Relaxed point defects in AgCa2TaO6 (P21/m)

Each is one defect in a periodic cell, named by the atoms that it adds and removes. Nearby atoms may have rearranged, and its site needn't be the most stable one. Unless it was free, the lattice is the bulk crystal's, which may come from another functional.

Hf in place of one Ta atom (Ag8Ca16HfO48Ta7, charge +2, atomic moments summing to 0.9 μB), loosely relaxed in HSE06:
80
Lattice="-4.6535 7.5187 -5.758 -4.6535 -7.5187 -5.758 -11.775 0 0.1625" pbc="T T T"
O -19.332 -0.314 -10.617
O -13.466 -0.294 -10.522
O -11.175 0.348 -9.399
Ca -10.202 -1.968 -8.905
O -7.693 1.837 -8.912
Ca -15.884 -2.075 -8.782
Hf -7.388 -0.136 -8.849
O -13.343 1.913 -8.802
Ta -12.893 0.012 -8.579
Ta -7 3.678 -8.633
Ta -12.88 -3.765 -8.527
O -12.411 -1.876 -8.301
O -18.147 -1.84 -8.322
Ca -9.919 1.915 -8.243
Ca -15.504 2.048 -8.137
O -8.691 -3.394 -7.891
O -14.705 -0.298 -7.944
O -8.891 -0.496 -7.775
O -17.365 0.64 -7.802
O -8.695 4.083 -7.788
O -14.569 4.158 -7.805
O -14.583 -3.481 -7.637
O -6.156 0.4 -6.804
O -12.214 -4.072 -6.663
O -6.39 -4.011 -6.744
O -12.27 0.302 -6.684
O -12.227 3.447 -6.698
O -6.326 3.361 -6.745
O -9.823 -5.637 -6.051
Ca -7.719 -1.988 -6.105
Ca -13.52 5.595 -6.108
Ca -7.679 5.618 -6.114
O -15.843 -5.646 -6.023
Ca -13.49 -1.898 -6.009
O -9.903 1.9 -5.959
Ag -4.677 -3.743 -5.78
O -15.642 1.899 -5.839
Ag -10.527 -3.78 -5.69
Ag -10.539 -0.018 -5.685
Ag -10.571 3.797 -5.667
Ag -16.408 3.758 -5.579
O -5.3 -1.831 -5.458
Ag -16.299 0.03 -5.453
O -5.34 5.628 -5.454
Ca -13.592 -5.475 -5.447
O -11.204 -1.913 -5.356
Ca -7.526 -5.655 -5.35
Ca -7.648 2.004 -5.272
O -11.254 5.695 -5.311
Ca -13.327 1.864 -5.228
O -8.791 -0.3 -4.76
O -8.838 -3.444 -4.718
O -14.739 -3.454 -4.618
O -14.592 -0.338 -4.647
O -14.71 4.126 -4.631
O -8.895 4.119 -4.648
O -6.465 -4.088 -3.665
O -6.49 0.419 -3.721
O -12.454 -4.404 -3.554
O -6.515 3.412 -3.599
O -12.366 0.315 -3.519
O -12.355 3.367 -3.532
Ca -5.368 -1.94 -3.169
Ca -11.289 -1.852 -3.077
O -8.75 1.884 -3.056
O -2.824 1.866 -3.119
Ta -8.17 -3.723 -2.85
Ta -8.168 0.01 -2.819
Ta -2.304 -0.021 -2.846
Ta -14.09 3.774 -2.753
O -7.603 -1.858 -2.571
Ca -5.107 1.878 -2.592
O -13.556 -1.946 -2.526
Ca -10.999 1.829 -2.537
O -4.06 -0.397 -2.16
O -9.907 -0.373 -2.092
O -1.755 0.276 -0.971
O -7.577 0.376 -0.923
Ag -11.803 -0.016 0.071
Ag -5.876 0.027 0.06

Hf in place of one Ta atom (Ag8Ca16HfO48Ta7, charge +1), loosely relaxed in HSE06:
80
Lattice="-4.6535 7.5187 -5.758 -4.6535 -7.5187 -5.758 -11.775 0 0.1625" pbc="T T T"
Ag -15.197 0.017 -11.404
O -19.324 -0.309 -10.584
O -13.491 -0.299 -10.434
O -11.139 0.357 -9.347
O -7.674 1.873 -8.952
Ca -10.142 -1.947 -8.889
Hf -7.307 -0.104 -8.794
Ca -15.989 -1.954 -8.666
O -13.362 1.907 -8.745
Ta -7.024 3.697 -8.635
Ta -12.873 -3.744 -8.531
Ta -12.863 0.009 -8.53
O -17.067 0.393 -8.36
O -18.278 -1.927 -8.263
O -12.332 -1.879 -8.285
Ca -9.888 1.938 -8.225
Ca -15.568 2.089 -8.161
O -8.744 -3.457 -7.855
O -8.723 4.128 -7.816
O -14.562 4.186 -7.795
O -14.593 -3.446 -7.704
O -8.835 -0.456 -7.693
O -14.558 -0.407 -7.723
O -5.922 0.473 -7.196
O -6.353 3.385 -6.755
O -12.23 -4.07 -6.656
O -6.415 -4.096 -6.741
O -12.221 3.458 -6.668
O -12.216 0.331 -6.638
Ca -7.719 -2.005 -6.128
Ca -13.526 5.6 -6.079
Ca -7.682 5.642 -6.113
O -15.818 -5.65 -6.028
O -9.845 -5.645 -5.992
Ca -13.503 -1.882 -5.996
O -15.623 1.898 -5.892
O -9.862 1.925 -5.935
Ag -4.695 -3.763 -5.806
Ag -10.538 -3.772 -5.664
Ag -16.297 0.001 -5.675
Ag -10.496 -0.001 -5.669
O -5.339 -1.843 -5.566
Ag -16.421 3.747 -5.592
Ag -10.558 3.812 -5.627
Ca -13.583 -5.489 -5.397
O -5.343 5.626 -5.441
Ca -7.538 -5.673 -5.318
O -11.193 -1.89 -5.346
Ca -7.589 1.974 -5.273
Ca -13.348 1.87 -5.23
O -11.268 5.695 -5.223
O -8.837 -3.452 -4.692
O -8.756 -0.3 -4.74
O -8.851 4.119 -4.665
O -14.764 -3.435 -4.641
O -14.73 -0.402 -4.584
O -14.728 4.103 -4.637
O -6.475 -4.093 -3.663
O -6.479 0.403 -3.704
O -12.437 -4.218 -3.566
O -6.511 3.403 -3.612
O -12.395 0.336 -3.496
O -12.391 3.358 -3.514
Ca -5.34 -1.864 -3.244
O -2.893 1.842 -3.158
Ca -11.328 -1.862 -3.068
O -8.727 1.885 -3.032
Ta -2.35 -0.026 -2.866
Ta -2.358 3.733 -2.901
Ta -8.164 -3.721 -2.817
Ta -8.167 0.005 -2.807
O -13.589 -1.921 -2.503
O -7.578 -1.859 -2.547
Ca -10.993 1.844 -2.543
Ca -5.142 1.867 -2.542
O -9.905 -0.38 -2.099
O -4.077 -0.379 -2.061
O -1.765 0.276 -0.957
O -7.578 0.366 -0.898
Ag -11.797 -0.016 0.075

Hf in place of one Ta atom (Ag8Ca16HfO48Ta7, atomic moments summing to 0.9 μB), loosely relaxed in HSE06:
80
Lattice="-4.6535 7.5187 -5.758 -4.6535 -7.5187 -5.758 -11.775 0 0.1625" pbc="T T T"
Ag -15.212 0.008 -11.42
O -13.495 -0.323 -10.457
O -19.41 -0.356 -10.419
O -16.987 0.374 -9.373
O -11.144 0.378 -9.345
Ca -10.069 -1.908 -8.929
O -7.567 1.914 -8.92
Ca -15.933 -1.94 -8.812
O -13.425 1.88 -8.786
Ta -6.977 -3.752 -8.633
Ta -12.871 -0.001 -8.556
Hf -6.991 -0.005 -8.641
O -12.315 -1.882 -8.329
Ca -9.8 1.927 -8.306
O -18.163 -1.917 -8.202
Ca -15.668 1.914 -8.187
O -8.705 -3.387 -7.838
O -14.599 -0.385 -7.771
O -8.749 -0.374 -7.757
O -14.595 4.134 -7.751
O -8.706 4.147 -7.827
O -14.581 -3.406 -7.738
O -12.239 -4.086 -6.665
O -6.365 -4.107 -6.728
O -12.248 0.321 -6.657
O -6.325 0.354 -6.707
O -12.24 3.421 -6.666
O -6.355 3.424 -6.748
Ca -7.62 -1.904 -6.085
Ca -7.668 5.642 -6.124
O -9.855 -5.64 -5.998
Ca -13.549 -1.876 -6.026
O -9.844 1.877 -6.01
Ca -13.568 5.644 -6.026
O -15.75 -5.64 -5.94
O -15.724 1.882 -5.907
Ag -4.657 -3.761 -5.759
Ag -4.656 3.756 -5.758
Ag -10.542 -3.761 -5.677
Ag -10.53 -0.007 -5.693
Ag -4.642 0.002 -5.741
Ag -10.544 3.758 -5.678
O -5.358 5.633 -5.453
O -11.227 -1.88 -5.36
O -5.336 -1.881 -5.421
Ca -13.469 -5.61 -5.279
Ca -7.535 -5.645 -5.33
Ca -7.516 1.869 -5.335
O -11.242 5.641 -5.349
Ca -13.416 1.877 -5.232
O -8.843 -3.434 -4.694
O -8.823 -0.331 -4.709
O -8.847 4.097 -4.691
O -14.721 -3.412 -4.631
O -14.705 -0.331 -4.617
O -14.729 4.089 -4.612
O -6.503 -4.121 -3.615
O -6.491 0.374 -3.589
O -6.49 3.381 -3.607
O -12.379 -4.126 -3.52
O -12.376 0.368 -3.514
O -12.38 3.367 -3.53
Ca -11.31 -1.881 -3.063
Ca -5.409 -1.871 -3.137
O -2.878 1.877 -3.12
O -8.765 1.878 -3.044
Ta -2.335 -3.769 -2.887
Ta -2.33 -0.001 -2.881
Ta -8.219 -3.757 -2.798
Ta -8.216 -0.001 -2.801
Ta -8.211 3.755 -2.803
O -7.665 -1.88 -2.556
O -13.557 -1.879 -2.477
Ca -11.021 1.867 -2.466
Ca -5.124 1.876 -2.538
O -4.06 -0.37 -2.081
O -9.941 -0.378 -2.015
O -1.729 0.328 -0.981
O -7.608 0.332 -0.894
Ag -0.016 -0.004 -0.021

Hf in place of one Ta atom (Ag8Ca16HfO48Ta7, charge -1), loosely relaxed in HSE06:
80
Lattice="-4.6535 7.5187 -5.758 -4.6535 -7.5187 -5.758 -11.775 0 0.1625" pbc="T T T"
Ag -15.207 0.003 -11.43
O -19.379 -0.332 -10.458
O -13.501 -0.336 -10.452
O -11.163 0.383 -9.378
O -16.968 0.389 -9.346
Ca -10.041 -1.866 -8.897
O -7.574 1.932 -8.922
Ca -15.96 -1.847 -8.837
O -13.431 1.876 -8.797
Ta -12.87 -0.001 -8.558
Ta -12.87 3.754 -8.558
Ta -18.737 -3.751 -8.471
Hf -18.755 0.001 -8.477
O -12.305 -1.879 -8.32
Ca -9.783 1.84 -8.28
O -18.166 -1.931 -8.197
Ca -15.694 1.863 -8.221
O -14.587 -3.371 -7.771
O -8.7 -3.411 -7.845
O -8.769 -0.388 -7.773
O -14.586 4.141 -7.755
O -8.703 4.162 -7.812
O -14.576 -0.389 -7.744
O -12.249 -4.091 -6.659
O -6.355 -4.128 -6.736
O -12.234 0.332 -6.668
O -6.36 0.331 -6.659
O -12.246 3.421 -6.663
O -6.361 3.43 -6.742
Ca -7.664 -1.844 -6.134
Ca -7.655 5.643 -6.122
O -9.851 -5.638 -6.004
Ca -13.553 -1.879 -6.025
O -9.846 1.884 -5.985
Ca -13.559 5.646 -6.022
O -15.731 -5.63 -5.94
O -15.741 1.878 -5.921
Ag -10.542 -3.76 -5.679
Ag -10.529 -0.005 -5.685
Ag -4.656 -0.004 -5.738
Ag -10.54 3.759 -5.682
Ag -16.429 -3.759 -5.601
Ag -16.429 3.759 -5.6
O -11.234 -1.883 -5.354
O -5.356 -1.89 -5.418
O -11.238 5.633 -5.373
O -5.345 5.638 -5.439
Ca -7.533 -5.642 -5.333
Ca -7.526 1.872 -5.331
Ca -13.421 -5.677 -5.226
Ca -13.429 1.873 -5.244
O -8.834 -3.43 -4.699
O -8.834 -0.332 -4.689
O -8.837 4.098 -4.696
O -14.732 -3.393 -4.621
O -14.702 -0.331 -4.619
O -14.723 4.083 -4.617
O -6.495 -4.149 -3.589
O -6.492 0.378 -3.586
O -6.495 3.377 -3.603
O -12.383 -4.111 -3.513
O -12.374 0.375 -3.512
O -12.379 3.353 -3.547
Ca -11.314 -1.883 -3.06
Ca -5.414 -1.883 -3.137
O -2.875 1.872 -3.133
O -8.765 1.882 -3.04
Ta -2.345 -3.767 -2.888
Ta -2.328 -0.003 -2.881
Ta -8.215 0.001 -2.801
Ta -8.212 3.759 -2.801
O -7.666 -1.884 -2.56
O -13.554 -1.875 -2.471
Ca -11.014 1.879 -2.463
Ca -5.119 1.88 -2.54
O -4.059 -0.375 -2.093
O -9.937 -0.382 -2.017
O -1.729 0.331 -0.984
O -7.595 0.328 -0.913
Ag -11.774 0 0.133
